Relaxed structures: amorphous As44Ge20Se36

A learned potential made each cell by melting and quenching, and DFT then relaxed it at 0 K.

A cell of the glass, with its volume free (As44Ge20Se36), relaxed in r2SCAN+rVV10:
100
Lattice="14.0584 0 0 0 14.0584 0 0 0 14.0584" pbc="T T T"
As 6.012 8.524 0.002
As 1.891 11.884 0.073
As 12.795 4.227 0.201
As 3.084 9.658 0.305
Se 3.522 1.511 0.365
As 8.874 12.614 0.443
Se 11.781 7.906 0.835
Ge 5.646 0.464 0.885
Ge 9.45 8.583 0.926
Se 1.233 8.377 1.123
Se 7.073 2.345 1.156
As 4.725 6.803 1.22
As 13.679 2.424 1.577
As 12.095 13.536 1.638
As 6.952 5.752 1.697
Ge 11.876 5.803 1.947
As 6.067 11.239 1.873
Ge 13.773 10.375 2.349
As 11.531 1.718 2.587
As 3.917 10.417 2.714
Se 9.803 4.948 2.757
As 0.184 13.046 2.831
Se 5.176 13.297 2.851
Se 2.734 4.208 3.056
As 11.317 11.803 3.2
Se 4.483 8.116 3.263
As 9.338 8.822 3.336
Ge 0.444 3.738 3.476
Ge 1.764 7.579 3.527
As 8.179 6.641 3.643
Ge 7.565 10.494 3.725
Se 13.356 5.851 3.841
Se 8.434 0.485 3.946
Ge 9.163 12.297 4.307
Se 0.862 9.753 4.399
Ge 12.441 1.079 4.762
As 12.894 12.649 4.862
Se 7.075 3.571 4.989
Ge 3.668 4.305 5.249
As 5.768 5.584 5.165
Se 0.297 2.317 5.397
Se 6.275 9.808 5.605
Se 3.841 2.028 6.028
As 3.173 10.931 6.116
Se 11.904 9.636 6.204
Ge 8.953 0.619 6.269
As 10.807 2.171 6.546
Se 9.917 12.534 6.585
Se 1.919 5.155 6.739
As 2.735 8.519 6.727
Ge 5.98 2.616 6.855
As 1.208 12.116 7.049
As 8.749 7.749 7.244
As 7.781 10.036 7.49
As 9.557 4.135 7.59
Ge 13.687 10.338 7.694
As 7.252 0.888 8.026
As 11.107 8.239 7.97
As 4.525 11.808 7.991
Se 4.514 7.816 8.193
Se 11.79 0.927 8.315
Se 0.926 8.449 8.333
Se 5.678 4.498 8.357
As 3.034 0.24 8.703
Ge 2.075 3.872 8.73
Ge 5.686 9.803 8.809
Se 11.553 4.686 8.858
Se 0.981 1.562 9.307
As 8.29 2.753 9.266
As 2.398 11.998 9.291
Se 8.204 6.652 9.353
As 10.508 9.916 9.687
As 12.548 11.28 9.706
Ge 4.238 3.364 9.845
Ge 10.164 1.418 10.02
Se 0.773 5.255 10.13
As 4.686 0.995 10.362
Ge 10.327 6.14 10.356
Se 9.329 13.405 10.835
Se 6.242 10.026 11.082
As 0.225 10.175 11.128
Se 13.326 7.999 11.447
As 10.958 8.285 11.51
As 11.274 2.788 11.735
As 0.914 1.706 11.751
As 5.152 7.929 11.766
Se 4.041 4.484 11.934
Se 2.876 8.331 11.903
Ge 1.67 4.114 12.004
Se 9.684 4.607 12.091
Ge 3.14 0.696 12.258
Se 3.377 12.361 12.317
As 7.707 1.772 12.93
As 10.641 13.469 12.948
Se 13.79 11.461 13.126
As 6.951 13.423 13.098
Se 9.323 10.458 13.445
As 10.105 1.709 13.636
As 7.955 6.994 13.844
Se 0.925 5.25 13.958

A cell of the glass, with its volume free (As44Ge20Se36), relaxed in r2SCAN+rVV10:
100
Lattice="14.0159 0 0 0 14.0159 0 0 0 14.0159" pbc="T T T"
As 6.694 4.262 0.036
As 13.603 6.46 0.187
Se 11.851 1.995 0.308
Ge 10.525 4.678 0.271
Se 9.13 6.997 0.381
As 2.082 8.917 0.361
Ge 10.703 13.84 0.481
Se 7.73 11 0.695
Se 12.535 12.282 0.726
As 13.119 8.849 0.767
Ge 10.597 8.957 0.822
As 1.971 6.523 1.082
Se 8.529 3.371 1.198
Se 6.574 0.473 1.321
As 4.133 9.26 1.726
As 3.916 11.752 1.836
Se 0.926 3.559 1.954
As 5.204 4.447 2.036
Ge 6.312 12.284 2.148
Ge 13.035 2.219 2.367
As 8.799 9.711 2.429
Se 11.146 5.535 2.552
Se 9.899 13.892 2.739
As 13.197 8.936 3.261
Se 13.801 0.216 3.402
As 7.191 5.243 3.378
Se 0.752 10.801 3.381
As 6.404 2.894 3.524
Ge 2.486 9.154 3.6
Se 3.448 1.006 3.711
Se 0.924 7.313 3.721
Ge 9.313 11.747 3.727
Ge 11.725 3.658 3.834
Ge 1.183 3.565 4.348
As 6.958 12.085 4.47
As 9.755 2.59 4.749
As 1.358 1.169 4.938
Se 3.187 4.652 4.871
Se 9.932 7.843 4.878
Se 6.07 6.597 5.085
As 4.597 2.509 5.204
As 3.742 11.667 5.414
As 6.913 0.3 5.487
Se 10.898 11.641 5.542
As 13.233 4.448 5.595
Se 3.641 9.273 5.662
As 11.04 1.003 6.063
Ge 7.887 7.678 6.156
As 9.486 4.382 6.432
Ge 10.792 9.439 6.431
Se 7.012 9.886 6.63
As 1.586 12.192 6.559
Se 13.124 9.01 6.774
As 12.792 2.503 7.067
As 7.809 2.879 7.403
Ge 4.639 12.336 7.64
Se 2.86 13.97 7.606
Se 6.786 13.378 7.697
Se 1.322 6.976 7.958
As 9.759 1.453 8.195
Se 2.13 3.137 8.179
As 10.995 3.63 8.317
As 8.738 6.915 8.314
As 12.96 7.095 8.274
As 1.752 10.429 8.325
As 5.374 4.529 8.365
As 9.952 9.042 8.722
As 4.278 2.399 8.931
As 7.798 10.244 8.867
Se 12.138 11.953 9.038
As 6.724 8.056 9.301
Ge 1.973 5.195 9.354
Se 3.916 10.807 9.351
As 7.513 4.122 9.575
Ge 0.41 11.94 9.748
As 0.925 0.344 9.835
Se 4.165 5.912 9.948
Ge 11.324 14.002 10.112
As 7.196 1.873 10.584
As 12.61 8.223 10.551
Se 0.444 4.796 11.087
Se 11.017 6.47 11.092
As 3.003 0.241 11.198
As 3.501 2.697 11.289
Se 7.077 7.617 11.633
Se 13.319 0.639 11.672
Se 9.231 2.187 11.805
Se 7.443 12.795 11.808
Ge 0.358 7.074 11.923
Se 0.568 10.906 11.899
As 2.75 7.978 12.138
Ge 9.62 13.805 12.116
Ge 9.365 7.832 12.16
As 5.653 2.269 12.476
Se 10.277 9.967 12.633
Ge 0.174 12.903 13.116
Se 3.409 5.925 13.182
Ge 5.792 13.871 13.224
As 3.895 12.187 13.412
As 2.338 0.07 13.612

A cell of the glass, with its volume free (As44Ge20Se36), relaxed in r2SCAN+rVV10:
100
Lattice="14.1515 0 0 0 14.1515 0 0 0 14.1515" pbc="T T T"
Ge 6.515 10.842 0.041
Se 7.683 1.054 0.346
Se 11.998 12.026 0.283
As 11.13 1.728 0.373
As 4.498 7.736 0.452
As 2.159 14.1 0.575
As 4.832 12.507 0.81
As 13.516 1.983 1.119
As 2.297 9.918 1.051
As 3.366 4.655 1.499
As 1.096 12.159 1.547
Se 7.019 4.744 1.84
As 7.948 9.84 1.773
Se 11.045 7.587 1.894
Ge 6.368 14.021 1.932
As 9.382 11.933 2.003
As 10.445 3.886 2.43
As 10.676 0.515 2.504
Ge 2.89 0.942 2.645
As 12.898 3.984 2.636
As 4.51 11.089 2.773
Se 2.055 3.223 2.96
As 13.104 0.436 3.061
Se 5.165 1.513 3.159
As 7.554 6.443 3.433
Se 0.462 7.634 3.44
As 10.06 6.112 3.513
As 7.82 12.985 3.584
Ge 12.354 8.418 3.724
As 6.776 10.74 3.738
Se 12.472 10.787 3.747
As 9.631 2.211 4.006
As 13.377 2.429 4.491
Se 2.127 13.758 4.51
As 4.197 12.536 4.806
Se 7.265 4.807 5.217
Ge 0.5 6.762 5.616
As 11.024 7.488 5.622
Se 3.18 10.479 5.599
As 11.306 2.544 5.786
Ge 11.889 11.445 5.967
Se 1.96 4.965 6.093
Se 9.94 12.796 6.167
Se 12.576 5.844 6.318
Se 7.472 8.441 6.28
Se 13.453 13.116 6.528
Ge 11.502 0.325 6.962
Ge 7.606 6.213 7.106
Se 6.383 1.573 7.444
Se 1.099 8.28 7.365
As 4.464 7.192 7.515
Se 11.886 9.587 7.46
Se 0.472 1.834 7.616
As 2.684 1.033 7.764
Ge 3.561 10.79 7.92
Se 7.135 11.794 7.908
Se 9.709 5.639 8.03
As 8.606 2.217 8.081
Ge 2.268 6.309 8.052
As 4.981 12.767 8.143
Ge 6.841 9.477 8.342
Se 6.005 5.846 8.819
Se 3.509 3.076 8.989
Se 1.513 11.406 8.974
As 4.58 8.954 9.21
Ge 10.649 10.817 9.345
As 11.464 0.256 9.47
Ge 5.829 2.245 9.7
Ge 2.322 13.534 9.699
As 8.99 0.435 9.767
Ge 0.114 2.051 9.949
Se 1.069 5.764 10.023
Ge 9.828 7.033 9.985
Se 8.626 9.171 9.99
Ge 7.906 3.704 10.122
Se 11.97 2.514 10.166
As 12.213 7.606 10.407
As 4.478 12.754 10.592
Ge 1.84 3.608 10.691
Se 0.638 0.079 11.184
Se 11.811 9.823 11.245
Se 5.532 0.58 11.395
Se 9.021 2.054 11.544
As 9.422 5.616 12.018
As 1.605 8.681 12.114
Se 11.829 6.204 12.345
Se 7.9 11.78 12.468
Se 5.699 4.331 12.614
As 3.074 6.766 12.781
As 5.236 9.262 12.802
As 3.094 10.523 12.918
As 1.922 3.153 13.09
As 11.13 13.831 13.1
Se 8.216 7.31 13.229
As 0.044 11.678 13.514
As 4.249 2.928 13.991
Ge 8.931 13.215 14.043
As 1.509 5.383 14.108
Ge 6.336 6.101 14.115
As 0.166 9.238 14.087

A cell of the glass, with its volume free (As44Ge20Se36), relaxed in r2SCAN+rVV10:
100
Lattice="14.0063 0 0 0 14.0063 0 0 0 14.0063" pbc="T T T"
As 10.289 8.116 0.038
As 7.75 3.093 0.086
Ge 6.734 0.838 0.225
As 5.538 4.314 0.27
As 8.443 6.474 0.567
Se 2.325 5.831 0.833
As 12.399 6.997 0.8
As 11.272 13.38 0.768
Se 1.071 1.943 1.123
Se 8.008 10.258 1.097
As 5.886 11.442 1.077
Ge 13.122 9.318 1.303
Se 1.483 9.591 1.32
As 1.51 11.995 1.591
Ge 11.54 3.337 2.035
Se 10.53 1.086 2.142
As 7.374 8.133 2.118
Ge 1.306 4.073 2.153
Ge 13.129 12.559 2.221
Se 6.679 13.455 2.178
As 9.781 5.101 2.596
Ge 3.68 8.238 2.812
Se 12.077 10.532 3.019
Se 13.261 4.49 3.296
As 7.549 4.234 3.395
As 9.437 8.332 3.579
Se 3.011 3.61 3.727
Ge 2.267 11.793 3.936
Se 13.512 0.15 3.989
Se 8.247 2.029 4.025
As 4.297 10.406 4.13
Se 5.269 6.777 4.213
Se 1.741 7.381 4.215
Se 2.844 0.083 4.4
Se 9.937 12.752 4.606
As 10.143 6.213 4.769
Ge 3.268 5.73 4.853
Se 7.984 9.479 5.141
Se 0.606 10.92 5.408
As 7.843 5.549 5.56
As 4.904 13.671 5.584
Ge 11.78 13.919 5.589
Se 11.178 2.177 5.958
As 5.247 2.115 6.102
Ge 9.6 10.948 6.104
As 7.673 1.727 6.312
Se 3.85 9.482 6.325
As 0.557 3.518 6.479
Se 11.44 9.458 6.57
As 13.836 5.928 6.699
Se 8.304 3.872 7.224
Se 3.635 5.355 7.202
As 5.734 10.661 7.363
Ge 1.959 10.884 7.375
As 3.277 13.083 7.452
As 11.664 5.009 7.573
Se 12.452 13.015 7.699
As 12.608 2.708 7.839
As 10.052 7.945 7.808
As 8.552 11.809 8.128
Se 2.674 1.447 8.398
As 2.028 3.937 8.395
As 0.854 8.677 8.493
Se 6.342 8.659 8.537
As 4.947 2.116 8.564
As 6.215 13.963 8.683
Ge 8.503 9.52 9.032
As 0.69 6.157 9.05
Ge 10.469 13.096 9.075
As 4.687 12.068 9.202
Se 9.595 1.306 9.456
As 13.049 9.82 9.688
As 11.569 7.853 9.762
As 12.441 5.546 9.883
As 2.831 8.969 10.003
Ge 7.573 0.673 10.633
As 7.035 5.225 10.69
Se 9.438 5.387 10.864
As 3.297 6.73 11.067
Se 11.062 12.243 11.151
Se 8.389 9.325 11.399
Se 1.145 3.778 11.641
As 6.987 2.939 11.704
Ge 9.995 7.633 11.663
Se 2.044 10.323 11.787
Se 13.627 0.587 11.918
Ge 13.882 9.375 11.953
As 4.599 3.108 12.262
Se 4.095 13.338 12.295
Ge 11.207 0.46 12.404
As 13.327 7.035 12.513
Ge 1.5 5.938 12.603
As 6.003 11.891 12.596
Se 4.691 7.864 12.686
As 7.968 13.37 12.696
Ge 6.458 6.246 12.932
Ge 13.865 2.53 13.184
Se 12.496 10.635 13.391
Se 11.848 3.72 13.653
As 4.34 1.167 13.805

A cell of the glass, with its volume free (As44Ge20Se36), relaxed in r2SCAN+rVV10:
100
Lattice="14.3193 0 0 0 14.3193 0 0 0 14.3193" pbc="T T T"
As 1.923 10.663 0.198
Ge 1.953 1.796 0.255
Se 7.318 4.321 0.39
As 10.991 5.909 0.475
As 12.549 11.33 0.494
As 9.071 13.209 0.709
As 4.121 2.866 0.842
Se 5.837 7.943 0.897
Ge 11.456 13.406 1.122
As 13.144 8.397 1.285
As 0.399 12.286 1.286
As 10.646 2.339 1.438
As 8.53 1.043 1.813
As 1.226 8.87 1.816
Se 9.638 7.291 1.906
Se 0.646 1.674 2.245
As 6.352 11.961 2.219
Se 3.222 13.212 2.575
Ge 6.042 9.546 2.66
As 12.341 10.229 2.742
Se 13.255 6.421 2.81
As 8.746 11.891 2.81
As 4.568 2.373 3.2
As 0.439 10.756 3.283
Ge 2.574 1.007 3.487
Se 11.66 13.956 3.451
Ge 10.956 6.434 3.692
Se 3.93 9.898 3.746
As 9.273 14.122 3.853
Se 7.572 8.582 4.193
As 4.759 12.147 4.184
As 10.432 4.122 4.333
As 4.168 4.57 4.356
As 1.658 4.54 4.535
As 0.636 6.85 4.658
As 12.739 3.643 5.075
As 6.152 0.393 5.403
Se 7.549 2.317 5.432
Se 10.639 7.555 5.739
Se 2.002 0.835 5.774
Ge 7.044 10.234 6.021
Ge 9.711 5.392 6.326
Se 7.365 5.735 6.341
As 13.472 5.704 6.332
Se 3.203 7.663 6.281
Ge 4.175 1.407 6.587
As 4.366 3.848 6.736
Se 10.823 0.706 6.996
As 1.244 4.465 6.959
Se 3.274 11.442 6.977
As 7.076 12.959 6.981
Ge 11.935 2.779 7.227
Se 9.289 10.25 7.172
As 6.777 3.628 7.326
As 1.829 6.679 7.936
Se 6.056 8.737 7.887
Ge 4.912 12.656 8.134
Ge 3.561 9.286 8.229
As 0.079 12.912 8.181
Se 10.563 4.455 8.323
Ge 12.485 0.039 8.623
Se 13.666 2.15 8.705
Se 4.135 0.511 8.777
Se 8.199 13.421 9.124
As 13.671 10.779 9.155
As 8.95 11.13 9.343
Se 3.374 5.806 9.589
Ge 6.779 9.959 9.812
Se 13.996 6.537 10.302
Se 5.108 11.639 10.338
As 1.469 11.118 10.44
As 0.981 13.584 10.385
As 11.336 13.783 10.699
As 12.129 11.484 11.008
As 3.312 2.443 11.173
Ge 1.859 6.471 11.292
Se 6.633 8.207 11.413
Ge 9.51 4.044 11.604
Se 11.952 3.427 11.713
Se 5.092 3.974 11.733
Se 8.481 1.749 11.879
As 13.382 13.343 11.977
Ge 12.789 5.6 12.125
Se 2.701 8.529 12.146
As 4.103 0.283 12.286
Ge 6.632 12.881 12.252
As 1.268 2.941 12.499
As 0.714 9.845 12.499
Se 10.968 7.067 12.692
Ge 9.125 12.047 12.684
Ge 6.642 2.666 13.045
As 2.056 5.097 13.301
Ge 6.696 9.399 13.515
Se 5.275 11.265 13.484
Se 2.198 13.938 13.599
Se 8.954 9.987 13.955
Se 11.908 1.035 14.146
As 9.584 3.985 14.149
Se 14.205 5.677 14.084
As 5.431 0.945 14.258

A cell of the glass, with its volume free (As44Ge20Se36), relaxed in r2SCAN+rVV10:
100
Lattice="14.109 0 0 0 14.109 0 0 0 14.109" pbc="T T T"
Se 5.063 4.016 0.034
Se 3.459 10.258 0.253
Ge 10.571 1.515 0.481
As 9.353 10.282 0.502
As 8.917 13.774 0.631
As 1.208 6.08 0.729
Ge 14.025 2.869 0.859
Se 9.78 3.749 0.94
As 12.978 5.107 0.874
As 1.094 10.143 0.905
Se 11.2 7.718 1.11
Se 10.71 12.285 1.106
Se 6.186 7.465 1.226
As 3.679 0.672 1.414
Se 12.713 0.965 1.411
As 0.321 8.056 1.838
As 6.328 9.606 2.338
As 4.56 3.999 2.423
As 6.479 1.73 2.523
Ge 2.248 4.943 2.66
As 3.549 12.661 2.682
As 7.485 13.578 2.675
Se 8.618 9.989 2.823
Se 1.14 2.835 2.902
Ge 8.498 3.18 2.885
Ge 5.946 5.936 3.008
As 12.22 5.933 3.849
Se 13.181 11.487 3.95
Se 10.228 1.898 4.093
Se 8.027 5.188 4.055
Ge 0.931 8.021 4.222
As 2.044 13.819 4.248
Ge 8.752 0.045 4.699
Se 2.492 9.824 4.674
Se 4.812 7.095 4.755
As 5.93 9.178 4.786
Ge 5.555 1.39 4.93
As 1.951 5.884 4.935
As 4.307 13.331 4.982
As 12.693 8.069 5.09
Ge 1.14 11.737 5.119
As 13.925 4.718 5.249
Se 8.092 8.431 5.548
As 12.188 13.093 5.461
Se 9.945 12.321 5.601
Se 4.461 3.372 5.795
As 10.769 5.346 5.829
Ge 11.639 2.943 6.016
Se 7.273 0.551 6.477
Se 1.059 1.929 6.736
As 12.882 6.288 6.861
As 0.899 11.839 7.591
As 12.523 11.809 7.564
Ge 3.154 2.706 7.707
Ge 7.511 9.109 7.74
As 2.47 7.924 7.783
Se 10.022 2.146 7.922
As 5.635 10.754 7.942
As 7.998 3.52 8.118
Ge 0.491 0.106 8.167
As 4.166 6.202 8.319
Se 9.754 9.557 8.448
Se 4.78 1.155 8.616
As 9.559 5.4 8.752
Se 12.329 13.867 8.822
As 3.774 9.57 9.192
Se 0.664 4.996 9.329
Se 12.915 8.386 9.464
As 11.113 3.654 9.591
As 2.955 4.379 9.574
Ge 0.946 7.364 9.687
As 3.41 13.632 9.695
As 6.991 7.969 9.804
Se 8.381 12.82 9.848
Se 1.482 0.825 10.198
As 6.235 11.752 10.176
As 4.695 7.535 10.339
As 7.576 2.486 10.351
Ge 9.235 10.687 10.473
Ge 8.169 6.021 10.664
Se 6.336 4.481 10.894
As 9.68 3.226 11.539
As 1.075 11.577 11.515
As 7.174 9.844 11.588
Ge 12.314 8.94 11.736
Se 11.233 11.075 11.69
Se 1.843 7.764 11.868
As 3.451 11.142 12.139
Se 10.857 1.256 12.204
As 3.842 13.624 12.197
Se 12.541 5.207 12.583
Ge 0.413 9.518 12.706
Se 8.837 6.841 12.793
Ge 11.189 7.151 13.011
Se 1.328 2.583 13.057
Se 0.175 12.973 13.286
Ge 2.024 0.367 13.595
As 6.603 2.187 13.799
Se 7.349 11.313 13.83
As 5.534 0.023 13.99
